Relaxed crystal structures

Ca2SnS4 (Cm), relaxed in r2SCAN+rVV10:
{"group": "Cm", "cell": {"a": 14.161, "b": 4.038, "c": 6.321, "beta": 111.82}, "sites": [["Ca", "2a", 0, 0, 0], ["Ca", "2a", 0.7054, 0, 0.7012], ["Sn", "2a", 0.2889, 0, 0.2903], ["S", "2a", 0.3477, 0, 0.9558], ["S", "2a", 0.6449, 0, 0.0567], ["S", "2a", 0.0714, 0, 0.4715], ["S", "2a", 0.9316, 0, 0.5154]]}

Ca2SnS4 (Fdd2), relaxed in r2SCAN+rVV10:
{"group": "Fdd2", "cell": {"a": 12.265, "b": 12.161, "c": 8.716}, "sites": [["Sn", "8a", 0, 0, 0.025], ["Ca", "16b", 0.3283, 0.054, 0.8485], ["S", "16b", 0.0787, 0.9637, 0.6495], ["S", "16b", 0.0466, 0.1336, 0.263]]}

Ca2SnS4 (I-42d), no spin, relaxed in r2SCAN+rVV10:
{"group": "I-42d", "cell": {"a": 9.497, "c": 8.264}, "sites": [["Sn", "4a", 0, 0, 0], ["Ca", "8d", 0.7363, 0.25, 0.125], ["S", "16e", 0.0424, 0.7267, 0.3719]]}

Ca2SnS4 (P2/m), relaxed in r2SCAN+rVV10:
{"group": "P2/m", "cell": {"a": 3.998, "b": 3.832, "c": 10.684, "beta": 105.81}, "sites": [["S", "1a", 0, 0, 0], ["S", "2m", 0.8524, 0, 0.2623], ["Ca", "2n", 0.2926, 0.5, 0.1867], ["Sn", "1c", 0, 0, 0.5], ["S", "1h", 0.5, 0.5, 0.5]]}

Ca3S4 (P2/m), no spin, relaxed in r2SCAN+rVV10:
{"group": "P2/m", "cell": {"a": 4.09, "b": 3.915, "c": 10.061, "beta": 102.1}, "sites": [["S", "1a", 0, 0, 0], ["S", "2m", 0.8302, 0, 0.2189], ["Ca", "2n", 0.321, 0.5, 0.2009], ["Ca", "1c", 0, 0, 0.5], ["S", "1h", 0.5, 0.5, 0.5]]}

Ca2SnS4 (P21/m), relaxed in r2SCAN+rVV10:
{"group": "P2_1/m", "cell": {"a": 4.074, "b": 8, "c": 10.046, "beta": 99.99}, "sites": [["S", "2a", 0, 0, 0], ["S", "4f", 0.8439, 0.0073, 0.2218], ["Ca", "2e", 0.3296, 0.25, 0.1878], ["Sn", "2e", 0.3514, 0.75, 0.2079], ["Ca", "2c", 0, 0, 0.5], ["S", "2e", 0.4975, 0.25, 0.5008]]}

Ca2SnS4 (P21/m), relaxed in r2SCAN:
{"group": "P2_1/m", "cell": {"a": 4.096, "b": 8.031, "c": 10.093, "beta": 100.04}, "sites": [["S", "2a", 0, 0, 0], ["S", "4f", 0.8449, 0.0074, 0.2216], ["Ca", "2e", 0.3295, 0.25, 0.1869], ["Sn", "2e", 0.3527, 0.75, 0.2091], ["Ca", "2c", 0, 0, 0.5], ["S", "2e", 0.4979, 0.25, 0.5015]]}

Ca2SnS4 (P-1), relaxed in r2SCAN+rVV10:
{"group": "P-1", "cell": {"a": 7.006, "b": 6.957, "c": 7.139, "alpha": 96.3, "beta": 103.5, "gamma": 102.85}, "sites": [["S", "1a", 0, 0, 0], ["S", "1h", 0.5, 0.5, 0.5], ["S", "2i", 0.3249, 0.9312, 0.1793], ["S", "2i", 0.2203, 0.2824, 0.8907], ["S", "2i", 0.9004, 0.2364, 0.4143], ["Ca", "2i", 0.7278, 0.864, 0.47], ["Ca", "2i", 0.4189, 0.7044, 0.8547], ["Sn", "2i", 0.8781, 0.4289, 0.7317]]}

Ca2SnS4 (P21/m), no spin, relaxed in r2SCAN+rVV10:
{"group": "P2_1/m", "cell": {"a": 4.182, "b": 3.913, "c": 19.531, "beta": 85.69}, "sites": [["S", "2e", 0.2588, 0.25, 0.0658], ["Ca", "2e", 0.7549, 0.75, 0.0801], ["S", "2e", 0.9441, 0.25, 0.1775], ["S", "2e", 0.6229, 0.25, 0.2915], ["Ca", "2e", 0.1289, 0.75, 0.2754], ["Sn", "2e", 0.6769, 0.25, 0.4328], ["S", "2e", 0.0826, 0.75, 0.4172]]}

Ca2SnS4 (P2/m), relaxed in r2SCAN+rVV10:
{"group": "P2/m", "cell": {"a": 4.084, "b": 3.966, "c": 20.138, "beta": 100.3}, "sites": [["S", "1a", 0, 0, 0], ["S", "1c", 0, 0, 0.5], ["S", "2m", 0.8117, 0, 0.1087], ["Ca", "2n", 0.3033, 0.5, 0.0995], ["Ca", "2m", -0.0378, 0, 0.2483], ["S", "2n", 0.4604, 0.5, 0.248], ["S", "2m", 0.1183, 0, 0.3875], ["Sn", "2n", 0.6421, 0.5, 0.4011]]}
